Relaxed structures from a DFT study of Ge at the coincidence interface of Mo(001) with TiN(001)

They can include metastable forms and reference structures, such as a clean host or a free molecule. Learned potentials proposed many of the starting structures, and made any amorphous part.

A periodic cell (GeMo73N36Ti36), relaxed in r2SCAN with the first 26 atoms held:
146
Lattice="6.3013 6.3013 0 -6.3013 6.3013 0 -0.3913 -0.3913 23.6406" pbc="T T T"
Ti 0.128 2.231 19.224
N -2.032 6.373 19.151
Ti 2.118 4.221 19.257
N -4.114 4.291 19.339
Ti 0.077 6.375 19.267
Ti -2.03 8.482 19.267
Ti 2.101 8.51 19.252
Ti 0.106 10.506 19.252
Ti -2.035 4.213 19.351
N 0.045 4.298 19.352
N 4.235 4.281 19.358
N 2.178 6.338 19.358
Ti -4.191 6.37 19.351
Ti 4.269 6.372 19.354
N 0.043 8.448 19.354
N -4.107 8.45 19.352
N 0.029 0.049 19.465
N -2.054 2.132 19.465
Mo -3.588 4.816 21.495
Mo -0.289 4.812 21.5
Mo 2.977 5.08 21.509
Mo -3.592 8.115 21.5
Mo -0.277 8.128 21.508
Mo -0.518 1.585 21.584
Mo 3.044 7.966 21.555
Mo -0.438 11.449 21.555
Mo 0.066 2.174 0.993
Mo -3.089 5.32 0.978
Mo 0.052 5.323 0.969
Mo 3.193 5.301 0.98
Mo -3.082 8.462 0.976
Mo 0.047 8.456 0.975
Mo 3.19 8.474 0.992
Mo 0.063 11.598 0.996
Mo 1.63 3.742 2.52
Mo -4.663 6.887 2.538
Mo -1.52 6.891 2.51
Mo 1.621 6.889 2.535
Mo -1.523 10.033 2.529
Mo 1.629 10.039 2.537
Mo -1.524 3.749 2.55
Mo 4.778 6.889 2.576
Mo 0.055 2.167 4.113
Mo -3.098 5.317 4.129
Mo 0.05 5.324 4.119
Mo 3.202 5.313 4.137
Mo -3.089 8.466 4.136
Mo 0.051 8.466 4.139
Mo 3.195 8.469 4.127
Mo 0.054 11.607 4.144
Mo -1.531 3.748 5.7
Mo 1.643 3.749 5.659
Mo -4.663 6.879 5.675
Mo -1.528 6.896 5.692
Mo 1.632 6.889 5.692
Mo 4.77 6.874 5.677
Mo -1.529 10.049 5.704
Mo 1.621 10.047 5.698
Mo 0.062 2.158 7.176
Mo -3.089 5.308 7.308
Mo 3.195 5.321 7.3
Mo 0.042 5.361 7.263
Mo -3.068 8.482 7.299
Mo 0.046 8.469 7.26
Mo 3.161 8.478 7.264
Mo 0.038 11.591 7.3
Mo 1.475 3.662 8.729
Mo -4.791 7.012 8.731
Mo 4.859 7.047 8.734
Ge -1.381 3.609 8.754
Mo -1.602 6.796 8.889
Mo 1.7 6.82 8.86
Mo -1.62 10.138 8.877
Mo 1.725 10.121 8.885
Mo 0.019 8.51 10.024
Mo 0.104 2.106 10.553
Mo -2.79 8.479 10.584
Mo 0.043 11.307 10.583
Mo 0.07 5.82 10.742
Mo 2.71 8.456 10.739
Mo -2.179 4.39 10.991
Mo 2.272 4.42 10.999
Mo -3.992 6.204 10.985
Mo 4.104 6.247 11.005
Ti 0.065 8.461 12.595
N -2.062 8.464 12.826
N 0.054 10.583 12.844
N 0.059 2.154 12.881
N 0.057 6.358 12.855
N 2.164 8.462 12.867
Ti 0.058 0.11 12.965
Ti -1.984 2.159 12.985
Ti 2.105 2.161 12.969
Ti -4.202 4.214 12.998
Ti 0.06 4.199 12.986
N -2.04 4.259 13.007
N 2.16 4.265 13.027
N -4.144 6.362 13.013
Ti -1.996 6.421 12.986
Ti 2.112 6.411 13.024
N 4.257 6.36 13.032
Ti -1.982 10.503 12.992
Ti -2.04 4.255 15.038
N -2.048 6.361 15.037
Ti 0.055 6.388 15.035
Ti -2.021 8.47 15.05
N 0.057 8.466 15.025
N -2.053 2.161 15.087
Ti 0.059 2.16 15.117
N -4.141 4.267 15.066
N 0.056 4.273 15.075
Ti 2.156 4.252 15.066
N 4.258 4.266 15.067
N -6.242 6.353 15.084
Ti -4.149 6.363 15.052
N 2.161 6.363 15.077
Ti 4.269 6.364 15.068
N -4.132 8.459 15.07
Ti 2.133 8.47 15.061
Ti 0.055 10.541 15.076
Ti 0.041 0.058 17.247
Ti -2.048 2.144 17.242
N 0.056 2.161 17.188
Ti -4.124 4.28 17.181
N -2.044 4.25 17.204
Ti 0.037 4.284 17.194
N 2.159 4.262 17.186
Ti 4.26 4.288 17.198
N -4.155 6.36 17.206
Ti -2.049 6.354 17.185
N 0.065 6.365 17.18
Ti 2.184 6.364 17.2
N 4.263 6.367 17.227
Ti -4.123 8.444 17.197
N -2.04 8.47 17.18
Ti 0.046 8.45 17.199
N 2.158 8.464 17.182
N 0.059 10.564 17.183
Mo -1.914 6.494 22.948
Mo 1.24 3.347 22.991
Mo -1.91 3.367 23.038
Mo -5.038 6.498 23.029
Mo 1.221 6.499 22.993
Mo -1.908 9.63 22.987
Mo 1.231 9.639 23.001
Mo 4.383 6.489 23.178

A periodic cell (GeMo73N36Ti36), relaxed in r2SCAN with the first 26 atoms held:
146
Lattice="6.3013 6.3013 0 -6.3013 6.3013 0 -0.3913 -0.3913 23.6406" pbc="T T T"
Ti 0.128 2.231 19.224
N -2.032 6.373 19.151
Ti 2.118 4.221 19.257
N -4.114 4.291 19.339
Ti 0.077 6.375 19.267
Ti -2.03 8.482 19.267
Ti 2.101 8.51 19.252
Ti 0.106 10.506 19.252
Ti -2.035 4.213 19.351
N 0.045 4.298 19.352
N 4.235 4.281 19.358
N 2.178 6.338 19.358
Ti -4.191 6.37 19.351
Ti 4.269 6.372 19.354
N 0.043 8.448 19.354
N -4.107 8.45 19.352
N 0.029 0.049 19.465
N -2.054 2.132 19.465
Mo -3.588 4.816 21.495
Mo -0.289 4.812 21.5
Mo 2.977 5.08 21.509
Mo -3.592 8.115 21.5
Mo -0.277 8.128 21.508
Mo -0.518 1.585 21.584
Mo 3.044 7.966 21.555
Mo -0.438 11.449 21.555
Mo 0.071 2.174 0.99
Mo -3.086 5.32 0.98
Mo 0.059 5.323 0.972
Mo 3.195 5.298 0.978
Mo -3.082 8.463 0.975
Mo 0.05 8.455 0.974
Mo 3.191 8.471 0.998
Mo 0.066 11.597 0.997
Mo -1.517 3.747 2.528
Mo 1.636 3.74 2.544
Mo -4.659 6.887 2.528
Mo -1.515 6.89 2.518
Mo 1.627 6.886 2.527
Mo -1.519 10.031 2.528
Mo 1.632 10.036 2.54
Mo 4.782 6.886 2.588
Mo 0.062 2.166 4.113
Mo -3.091 5.313 4.138
Mo 0.061 5.323 4.12
Mo 3.208 5.312 4.129
Mo -3.081 8.466 4.122
Mo 0.06 8.465 4.139
Mo 3.201 8.464 4.146
Mo 0.058 11.606 4.145
Mo -1.529 3.745 5.661
Mo 1.645 3.749 5.698
Mo -4.661 6.875 5.661
Mo -1.519 6.886 5.692
Mo 1.642 6.894 5.695
Mo 4.772 6.876 5.691
Mo -1.51 10.046 5.696
Mo 1.641 10.046 5.708
Mo 0.054 2.158 7.175
Mo -3.079 5.323 7.306
Mo 3.204 5.306 7.295
Mo 0.07 5.36 7.269
Mo -3.044 8.474 7.269
Mo 0.063 8.467 7.258
Mo 3.183 8.48 7.301
Mo 0.076 11.587 7.301
Mo -1.357 3.658 8.73
Mo -4.746 7.044 8.728
Mo 4.909 7.011 8.738
Ge 1.505 3.604 8.756
Mo -1.587 6.819 8.878
Mo 1.722 6.786 8.885
Mo -1.616 10.123 8.887
Mo 1.738 10.14 8.875
Mo 0.097 8.5 10.005
Mo 0.002 2.102 10.557
Mo 2.891 8.472 10.591
Mo 0.067 11.296 10.589
Mo 0.068 5.781 10.72
Mo -2.643 8.475 10.709
Mo -2.168 4.407 10.998
Mo 2.29 4.398 11.002
Mo -4.001 6.235 10.998
Mo 4.111 6.215 10.996
Ti 0.055 8.46 12.568
N 0.059 6.357 12.842
N -2.05 8.464 12.837
N 2.174 8.461 12.842
N 0.055 10.578 12.842
N 0.049 2.153 12.884
Ti 0.054 0.11 12.968
Ti -1.993 2.158 12.968
Ti 2.094 2.16 12.986
Ti -4.208 4.197 12.997
Ti 0.056 4.199 12.986
N -2.046 4.264 13.018
N 2.155 4.26 13.02
N -4.142 6.359 13.018
Ti -1.993 6.414 13.002
Ti 2.112 6.42 13.001
N 4.259 6.362 13.029
Ti -1.986 10.516 12.998
Ti -2.043 4.251 15.047
Ti -4.154 6.361 15.048
N -2.046 6.36 15.043
Ti 0.063 6.388 15.035
Ti -2.018 8.469 15.035
N 0.06 8.465 15.028
N -2.054 2.159 15.084
Ti 0.056 2.16 15.118
N -4.142 4.263 15.067
N 0.055 4.273 15.075
Ti 2.153 4.256 15.058
N 4.259 4.267 15.066
N -6.246 6.352 15.085
N 2.163 6.363 15.067
Ti 4.263 6.366 15.073
N -4.132 8.46 15.074
Ti 2.134 8.466 15.077
Ti 0.059 10.539 15.076
Ti 0.041 0.057 17.247
Ti -2.047 2.144 17.246
N 0.056 2.161 17.188
N -2.045 4.249 17.207
Ti -4.126 4.279 17.18
Ti 0.038 4.284 17.194
N 2.158 4.262 17.182
Ti 4.258 4.288 17.198
N -4.156 6.361 17.208
Ti -2.05 6.355 17.184
N 0.065 6.366 17.179
Ti 2.183 6.362 17.198
N 4.262 6.366 17.227
Ti -4.122 8.442 17.193
Ti 0.044 8.45 17.199
N -2.04 8.471 17.179
N 2.158 8.463 17.184
N 0.058 10.563 17.184
Mo 1.242 3.345 23.001
Mo -1.909 3.367 23.027
Mo -5.038 6.496 23.027
Mo -1.913 6.493 22.952
Mo 1.223 6.498 22.989
Mo -1.907 9.629 22.991
Mo 1.232 9.636 23
Mo 4.384 6.488 23.183

A periodic cell (GeMo73N36Ti36), relaxed in r2SCAN with the first 26 atoms held:
146
Lattice="6.3013 6.3013 0 -6.3013 6.3013 0 -0.3913 -0.3913 23.6406" pbc="T T T"
Ti 0.128 2.231 19.224
N -2.032 6.373 19.151
Ti 2.118 4.221 19.257
N -4.114 4.291 19.339
Ti 0.077 6.375 19.267
Ti -2.03 8.482 19.267
Ti 2.101 8.51 19.252
Ti 0.106 10.506 19.252
Ti -2.035 4.213 19.351
N 0.045 4.298 19.352
N 4.235 4.281 19.358
N 2.178 6.338 19.358
Ti -4.191 6.37 19.351
Ti 4.269 6.372 19.354
N 0.043 8.448 19.354
N -4.107 8.45 19.352
N 0.029 0.049 19.465
N -2.054 2.132 19.465
Mo -3.588 4.816 21.495
Mo -0.289 4.812 21.5
Mo 2.977 5.08 21.509
Mo -3.592 8.115 21.5
Mo -0.277 8.128 21.508
Mo -0.518 1.585 21.584
Mo 3.044 7.966 21.555
Mo -0.438 11.449 21.555
Mo 0.069 2.168 0.99
Mo -3.086 5.315 0.975
Mo 0.057 5.32 0.969
Mo 3.196 5.295 0.978
Mo -3.08 8.458 0.972
Mo 0.049 8.451 0.972
Mo 3.192 8.466 0.992
Mo 0.065 11.593 0.993
Mo -1.517 3.74 2.522
Mo 1.636 3.734 2.517
Mo -4.659 6.881 2.523
Mo -1.515 6.884 2.503
Mo 1.627 6.881 2.523
Mo -1.519 10.026 2.526
Mo 1.631 10.032 2.529
Mo 4.783 6.88 2.573
Mo 0.062 2.158 4.115
Mo -3.092 5.308 4.128
Mo 0.06 5.315 4.121
Mo 3.207 5.305 4.131
Mo -3.084 8.458 4.13
Mo 0.058 8.458 4.138
Mo 3.202 8.456 4.131
Mo 0.057 11.599 4.138
Mo -1.519 3.734 5.657
Mo 1.647 3.741 5.668
Mo -4.665 6.878 5.661
Mo -1.518 6.881 5.679
Mo 1.638 6.879 5.69
Mo 4.775 6.868 5.686
Mo -1.516 10.034 5.709
Mo 1.636 10.034 5.685
Mo 0.062 2.155 7.187
Mo -3.084 5.302 7.269
Mo 0.061 5.345 7.272
Mo 3.21 5.305 7.287
Mo -3.061 8.451 7.287
Mo 0.058 8.456 7.267
Mo 3.174 8.456 7.271
Mo 0.068 11.58 7.288
Mo -1.393 3.614 8.732
Mo 1.509 3.613 8.738
Mo -4.757 6.978 8.722
Mo 4.907 7.01 8.742
Mo -1.581 6.797 8.828
Mo 1.727 10.101 8.823
Mo 1.731 6.788 8.876
Mo -1.62 10.137 8.905
Mo 0.04 8.486 10.005
Mo 0.01 2.201 10.543
Mo -2.78 8.452 10.596
Mo 0.067 11.298 10.6
Mo 0.052 5.727 10.663
Mo 2.796 8.472 10.661
Ge -3.925 6.141 10.887
Mo -2.142 4.351 10.997
Mo 2.288 4.385 11.003
Mo 4.136 6.228 11.008
Ti 0.069 8.455 12.551
N 0.046 6.352 12.829
N -2.059 8.459 12.812
N 2.169 8.472 12.844
N 0.06 10.579 12.829
N 0.062 2.149 12.88
Ti 0.082 0.104 12.985
Ti 2.11 2.136 12.991
Ti -1.984 2.16 12.976
Ti 0.058 4.199 12.978
Ti -4.2 4.273 12.978
N -2.045 4.263 13.03
N 2.159 4.263 13.027
Ti -2.054 6.418 12.967
Ti 2.102 6.42 13.012
N 4.257 6.362 13.031
Ti -1.979 10.499 12.974
N -4.167 6.383 13.118
Ti -2.048 4.262 15.042
N -2.044 6.363 15.036
Ti 0.055 6.389 15.031
Ti -2.016 8.463 15.034
N 0.057 8.465 15.022
N -2.054 2.163 15.086
Ti 0.056 2.163 15.114
N -4.144 4.261 15.065
N 0.054 4.273 15.074
Ti 2.158 4.259 15.06
N 4.26 4.263 15.061
N -6.249 6.351 15.094
Ti -4.148 6.361 15.115
N 2.158 6.365 15.069
Ti 4.26 6.363 15.062
N -4.132 8.465 15.08
Ti 2.131 8.47 15.058
Ti 0.058 10.536 15.06
Ti 0.033 0.057 17.248
Ti -2.047 2.143 17.245
N 0.055 2.161 17.192
Ti -4.125 4.273 17.193
N -2.045 4.251 17.204
Ti 0.039 4.283 17.195
N 2.159 4.264 17.183
Ti 4.258 4.291 17.204
N -4.155 6.361 17.23
Ti -2.042 6.354 17.192
N 0.065 6.367 17.178
Ti 2.182 6.364 17.19
N 4.26 6.367 17.225
Ti -4.124 8.448 17.196
N -2.039 8.471 17.176
Ti 0.045 8.451 17.199
N 2.157 8.463 17.18
N 0.058 10.562 17.179
Mo -1.913 6.492 22.944
Mo 1.243 3.343 22.988
Mo -1.908 3.367 23.025
Mo -5.037 6.494 23.025
Mo 1.223 6.497 22.987
Mo -1.906 9.627 22.989
Mo 1.233 9.635 22.996
Mo 4.384 6.486 23.175

A periodic cell (GeMo73N36Ti36), relaxed in r2SCAN with the first 26 atoms held:
146
Lattice="6.3013 6.3013 0 -6.3013 6.3013 0 -0.3913 -0.3913 23.6406" pbc="T T T"
Ti 0.128 2.231 19.224
N -2.032 6.373 19.151
Ti 2.118 4.221 19.257
N -4.114 4.291 19.339
Ti 0.077 6.375 19.267
Ti -2.03 8.482 19.267
Ti 2.101 8.51 19.252
Ti 0.106 10.506 19.252
Ti -2.035 4.213 19.351
N 0.045 4.298 19.352
N 4.235 4.281 19.358
N 2.178 6.338 19.358
Ti -4.191 6.37 19.351
Ti 4.269 6.372 19.354
N 0.043 8.448 19.354
N -4.107 8.45 19.352
N 0.029 0.049 19.465
N -2.054 2.132 19.465
Mo -3.588 4.816 21.495
Mo -0.289 4.812 21.5
Mo 2.977 5.08 21.509
Mo -3.592 8.115 21.5
Mo -0.277 8.128 21.508
Mo -0.518 1.585 21.584
Mo 3.044 7.966 21.555
Mo -0.438 11.449 21.555
Mo 0.071 2.173 0.985
Mo -3.084 5.32 0.971
Mo 0.057 5.325 0.966
Mo 3.197 5.299 0.973
Mo -3.077 8.461 0.967
Mo 0.052 8.455 0.965
Mo 3.194 8.471 0.989
Mo 0.068 11.598 0.988
Mo -1.515 3.747 2.513
Mo 1.638 3.741 2.503
Mo -4.658 6.887 2.512
Mo -1.513 6.89 2.496
Mo 1.629 6.888 2.514
Mo -1.515 10.032 2.514
Mo 1.635 10.038 2.524
Mo 4.785 6.887 2.561
Mo 0.063 2.166 4.11
Mo -3.087 5.315 4.122
Mo 0.062 5.324 4.115
Mo 3.213 5.314 4.123
Mo -3.08 8.465 4.115
Mo 0.062 8.465 4.123
Mo 3.205 8.466 4.126
Mo 0.063 11.608 4.125
Mo -1.52 3.747 5.647
Mo 1.648 3.75 5.637
Mo -4.656 6.883 5.644
Mo -1.512 6.89 5.682
Mo 1.642 6.891 5.685
Mo 4.78 6.882 5.666
Mo -1.511 10.045 5.685
Mo 1.638 10.041 5.689
Mo 0.069 2.169 7.17
Mo 0.064 8.466 7.246
Mo -3.083 5.316 7.257
Mo 3.22 5.32 7.256
Mo 0.065 5.361 7.264
Mo -3.039 8.467 7.261
Mo 3.178 8.467 7.271
Mo 0.065 11.58 7.269
Mo -1.432 3.668 8.688
Mo 1.586 3.685 8.66
Mo -4.726 6.961 8.676
Mo 4.878 6.979 8.707
Mo -1.592 6.811 8.859
Mo 1.72 6.812 8.852
Mo -1.592 10.125 8.853
Mo 1.723 10.123 8.855
Mo 0.057 8.465 10.04
Ge 0.124 2.201 10.237
Mo 0.063 5.734 10.644
Mo -2.687 8.467 10.632
Mo 2.778 8.46 10.652
Mo 0.056 11.183 10.653
Mo -2.198 4.403 10.98
Mo 2.292 4.401 10.986
Mo -4.01 6.211 10.982
Mo 4.105 6.207 10.988
Ti 0.057 8.462 12.596
N 0.054 6.345 12.839
N -2.063 8.461 12.835
N 2.169 8.458 12.857
N 0.052 10.575 12.858
Ti 0.053 0.129 12.993
Ti -1.978 2.159 12.993
N 0.047 2.153 13.019
Ti 2.08 2.16 12.993
Ti -4.205 4.201 13.016
Ti 0.055 4.185 12.994
N -2.05 4.263 13.008
N 2.158 4.262 13.022
N -4.145 6.357 13.011
Ti -1.988 6.42 12.998
Ti 2.098 6.416 13.015
N 4.251 6.356 13.019
Ti -1.991 10.503 13.013
Ti -2.037 4.25 15.041
Ti -4.157 6.368 15.043
N -2.05 6.357 15.041
Ti 0.057 6.387 15.042
Ti -2.018 8.464 15.043
N 0.056 8.462 15.033
N -2.059 2.159 15.096
Ti 2.145 4.249 15.061
N -4.141 4.265 15.072
N 0.052 4.274 15.084
N 4.254 4.265 15.072
N -6.247 6.348 15.097
N 2.161 6.359 15.073
Ti 4.266 6.369 15.059
N -4.132 8.459 15.084
Ti 2.128 8.463 15.068
Ti 0.055 10.534 15.068
Ti 0.054 2.16 15.164
Ti 0.04 0.053 17.248
Ti -2.052 2.143 17.249
N 0.054 2.159 17.212
N -2.047 4.25 17.21
Ti -4.128 4.277 17.18
Ti 0.037 4.286 17.199
N 2.158 4.262 17.188
Ti 4.259 4.286 17.199
N -4.156 6.359 17.211
Ti -2.051 6.354 17.186
N 0.064 6.365 17.18
Ti 2.181 6.364 17.198
N 4.26 6.365 17.229
Ti -4.121 8.442 17.2
Ti 0.044 8.449 17.206
N -2.041 8.47 17.18
N 2.157 8.463 17.184
N 0.058 10.562 17.183
Mo -1.911 6.495 22.94
Mo 1.243 3.346 22.982
Mo -1.908 3.369 23.021
Mo -5.037 6.498 23.02
Mo 1.224 6.5 22.982
Mo -1.905 9.63 22.982
Mo 1.234 9.638 22.994
Mo 4.385 6.489 23.169

A slab (GeMo73N36Ti36), relaxed in r2SCAN with the first 26 atoms held:
146
Lattice="6.3013 6.3013 0 -6.3013 6.3013 0 0 0 35.49" pbc="T T F"
Ti 0.128 2.231 12.841
N -2.032 6.373 12.768
Ti 2.118 4.221 12.874
Ti 0.077 6.375 12.884
Ti -2.03 8.482 12.884
Ti 2.101 8.51 12.869
Ti 0.106 10.506 12.869
Ti -2.035 4.213 12.968
N -4.114 4.291 12.956
N 0.045 4.298 12.969
N 4.235 4.281 12.975
N 2.178 6.338 12.975
Ti -4.191 6.37 12.968
Ti 4.269 6.372 12.971
N 0.043 8.448 12.971
N -4.107 8.45 12.969
N 0.029 0.049 13.082
N -2.054 2.132 13.082
Mo -3.588 4.816 15.112
Mo -0.289 4.812 15.117
Mo 2.977 5.08 15.126
Mo -3.592 8.115 15.117
Mo -0.277 8.128 15.126
Mo -0.518 1.585 15.201
Mo 3.044 7.966 15.172
Mo -0.438 11.449 15.172
N 0.052 2.156 6.526
N -2.043 4.259 6.495
N 2.16 4.264 6.509
N -4.146 6.362 6.495
N 0.057 6.361 6.499
N 4.257 6.362 6.512
N -2.044 8.463 6.498
N 2.162 8.458 6.517
N 0.053 10.567 6.517
Ti 0.056 0.06 6.684
Ti -2.044 2.161 6.684
Ti 2.158 2.158 6.675
Ti -4.143 4.262 6.677
Ti 0.054 4.263 6.675
Ti 4.256 4.261 6.678
Ti -2.045 6.361 6.652
Ti 2.158 6.36 6.679
Ti 0.056 8.46 6.673
N -2.045 6.361 8.646
N 0.056 0.06 8.691
N -2.043 2.16 8.691
Ti 0.06 2.164 8.717
N 2.158 2.157 8.674
N -4.142 4.264 8.68
Ti -2.045 4.257 8.668
N 0.053 4.262 8.674
Ti 2.15 4.254 8.69
N 4.259 4.261 8.678
Ti -4.149 6.361 8.668
Ti 0.061 6.362 8.676
N 2.157 6.363 8.679
Ti 4.259 6.363 8.692
Ti -2.043 8.465 8.676
N 0.055 8.46 8.669
Ti 2.152 8.468 8.702
Ti 0.062 10.557 8.701
Ti 0.039 0.058 10.831
Ti -2.046 2.143 10.833
N 0.057 2.162 10.809
N -2.043 4.249 10.832
Ti -4.121 4.285 10.791
Ti 0.038 4.279 10.782
N 2.155 4.259 10.808
Ti 4.254 4.294 10.808
Ti -2.058 6.348 10.799
N -4.156 6.362 10.831
N 0.064 6.363 10.81
Ti 2.19 6.358 10.807
Ti -4.126 8.443 10.782
N -2.042 8.47 10.81
Ti 0.046 8.452 10.77
N 2.158 8.463 10.813
N 0.058 10.563 10.813
N 4.263 6.367 10.853
Mo 1.242 3.345 16.614
Mo -1.914 6.489 16.565
Mo 1.223 6.497 16.614
Mo -1.907 9.627 16.614
Mo 1.232 9.636 16.626
Mo -1.909 3.364 16.655
Mo -5.04 6.495 16.655
Mo 4.383 6.485 16.807
Mo -3.48 4.922 18.234
Mo -0.338 4.928 18.23
Mo 2.801 4.905 18.234
Mo -3.476 8.067 18.229
Mo -0.344 8.06 18.228
Mo 2.795 8.077 18.248
Mo -0.327 11.2 18.249
Mo -0.325 1.777 18.257
Mo -1.912 3.348 19.806
Mo 1.239 3.339 19.794
Mo -5.055 6.489 19.809
Mo -1.911 6.49 19.768
Mo 1.231 6.487 19.795
Mo -1.916 9.632 19.792
Mo 1.237 9.639 19.809
Mo 4.389 6.488 19.853
Mo -0.336 1.765 21.388
Mo -3.487 4.915 21.378
Mo -0.338 4.916 21.381
Mo 2.812 4.912 21.386
Mo -3.487 8.064 21.378
Mo -0.341 8.064 21.374
Mo 2.814 8.066 21.383
Mo -0.335 11.214 21.386
Mo 1.238 3.335 22.942
Mo -1.913 6.486 22.946
Mo -1.915 3.334 22.961
Mo -5.065 6.48 22.976
Mo 1.239 6.491 22.975
Mo 4.388 6.487 22.972
Mo -1.911 9.637 22.956
Mo 1.238 9.635 22.983
Mo -0.352 1.764 24.527
Mo -3.487 4.896 24.522
Mo -0.347 4.931 24.531
Mo 2.82 4.927 24.53
Mo -3.471 8.063 24.527
Mo -0.329 8.068 24.517
Mo 2.802 8.07 24.516
Mo -0.337 11.197 24.522
Mo -1.93 3.324 26.119
Mo 1.237 3.349 26.064
Mo -5.063 6.469 26.135
Mo -1.901 6.476 26.121
Mo 4.374 6.476 26.131
Mo -1.897 9.624 26.117
Mo 1.237 6.512 26.172
Mo 1.239 9.642 26.192
Mo -0.49 8.012 27.534
Mo 2.949 8.028 27.529
Mo -0.326 1.841 27.61
Mo -0.265 4.847 27.6
Mo 2.737 4.833 27.599
Mo -3.461 5.002 27.572
Mo -3.491 8.14 27.612
Mo -0.358 11.296 27.57
Mo 1.237 3.265 28.986
Ge -5.064 6.54 28.977

A slab (GeMo74N36Ti36), relaxed in r2SCAN with the first 26 atoms held:
147
Lattice="6.3013 6.3013 0 -6.3013 6.3013 0 0 0 35.49" pbc="T T F"
Ti 0.128 2.231 12.841
N -2.032 6.373 12.768
Ti 2.118 4.221 12.874
Ti 0.077 6.375 12.884
Ti -2.03 8.482 12.884
Ti 2.101 8.51 12.869
Ti 0.106 10.506 12.869
Ti -2.035 4.213 12.968
N -4.114 4.291 12.956
N 0.045 4.298 12.969
N 4.235 4.281 12.975
N 2.178 6.338 12.975
Ti -4.191 6.37 12.968
Ti 4.269 6.372 12.971
N 0.043 8.448 12.971
N -4.107 8.45 12.969
N 0.029 0.049 13.082
N -2.054 2.132 13.082
Mo -3.588 4.816 15.112
Mo -0.289 4.812 15.117
Mo 2.977 5.08 15.126
Mo -3.592 8.115 15.117
Mo -0.277 8.128 15.126
Mo -0.518 1.585 15.201
Mo 3.044 7.966 15.172
Mo -0.438 11.449 15.172
N 0.051 2.156 6.526
N -2.043 4.259 6.495
N 2.16 4.264 6.509
N -4.146 6.362 6.495
N 0.057 6.362 6.499
N 4.257 6.362 6.512
N -2.044 8.463 6.498
N 2.162 8.459 6.517
N 0.053 10.567 6.518
Ti 0.057 0.059 6.684
Ti -2.044 2.16 6.684
Ti 2.157 2.159 6.675
Ti -4.143 4.262 6.677
Ti 0.054 4.264 6.675
Ti 4.257 4.26 6.679
Ti -2.045 6.362 6.653
Ti 2.159 6.359 6.679
Ti 0.056 8.459 6.673
N -2.045 6.361 8.646
N 0.056 0.06 8.691
N -2.043 2.16 8.691
Ti 0.06 2.164 8.718
N 2.158 2.157 8.674
N -4.142 4.264 8.68
Ti -2.045 4.257 8.668
N 0.053 4.263 8.674
Ti 2.15 4.254 8.691
N 4.259 4.261 8.679
Ti -4.149 6.361 8.668
Ti 0.061 6.362 8.677
N 2.158 6.362 8.679
Ti 4.26 6.363 8.692
Ti -2.043 8.465 8.677
N 0.055 8.46 8.669
Ti 2.152 8.468 8.702
Ti 0.063 10.557 8.701
Ti 0.04 0.058 10.832
Ti -2.046 2.143 10.833
N 0.057 2.162 10.809
N -2.043 4.249 10.831
Ti -4.121 4.285 10.79
Ti 0.037 4.279 10.782
N 2.156 4.259 10.807
Ti 4.254 4.294 10.809
Ti -2.058 6.348 10.799
N -4.156 6.362 10.831
N 0.064 6.363 10.81
Ti 2.19 6.358 10.807
Ti -4.126 8.443 10.781
N -2.042 8.47 10.81
Ti 0.047 8.452 10.77
N 2.159 8.463 10.813
N 0.058 10.563 10.813
N 4.263 6.367 10.853
Mo 1.243 3.348 16.613
Mo -1.912 6.493 16.564
Mo 1.225 6.5 16.614
Mo -1.905 9.63 16.61
Mo 1.234 9.639 16.625
Mo -1.908 3.367 16.651
Mo -5.039 6.498 16.652
Mo 4.385 6.488 16.806
Mo -3.479 4.925 18.234
Mo -0.335 4.93 18.23
Mo 2.804 4.907 18.234
Mo -3.472 8.069 18.231
Mo -0.341 8.063 18.229
Mo 2.799 8.079 18.248
Mo -0.322 1.779 18.258
Mo -0.324 11.202 18.25
Mo 1.243 3.348 19.792
Mo -1.908 3.355 19.8
Mo -5.05 6.496 19.798
Mo -1.908 6.499 19.767
Mo 1.235 6.494 19.795
Mo -1.911 9.64 19.785
Mo 1.242 9.646 19.806
Mo 4.394 6.496 19.852
Mo -0.333 1.771 21.395
Mo -3.48 4.919 21.381
Mo -0.332 4.921 21.381
Mo 2.817 4.916 21.386
Mo -3.48 8.07 21.385
Mo -0.335 8.068 21.376
Mo 2.817 8.07 21.386
Mo -0.333 11.218 21.39
Mo 1.244 3.353 22.945
Mo -5.059 6.497 22.948
Mo -1.906 6.497 22.947
Mo -1.909 9.648 22.945
Mo -1.904 3.346 22.95
Mo 1.245 6.504 22.977
Mo 4.394 6.497 22.973
Mo 1.244 9.646 22.979
Mo -0.35 1.77 24.535
Mo -3.477 4.905 24.529
Mo -0.344 4.922 24.532
Mo 2.831 4.918 24.531
Mo -3.459 8.069 24.536
Mo -0.333 8.076 24.519
Mo 2.818 8.077 24.52
Mo -0.333 11.205 24.528
Mo -1.922 3.347 26.117
Mo 1.247 3.349 26.072
Mo -5.056 6.481 26.071
Mo -1.913 6.511 26.132
Mo 1.244 6.507 26.131
Mo 4.402 6.511 26.136
Mo -1.888 9.646 26.116
Mo 1.245 9.636 26.178
Mo -0.348 4.84 27.614
Mo 2.833 4.833 27.613
Mo -3.507 4.993 27.584
Mo -0.387 8.008 27.574
Mo 2.864 8.013 27.573
Mo -0.301 11.298 27.586
Mo -0.259 1.774 27.661
Mo -3.546 8.07 27.661
Ge 1.246 6.429 28.947
Mo 1.244 3.425 28.995
Mo -5.058 6.535 28.971
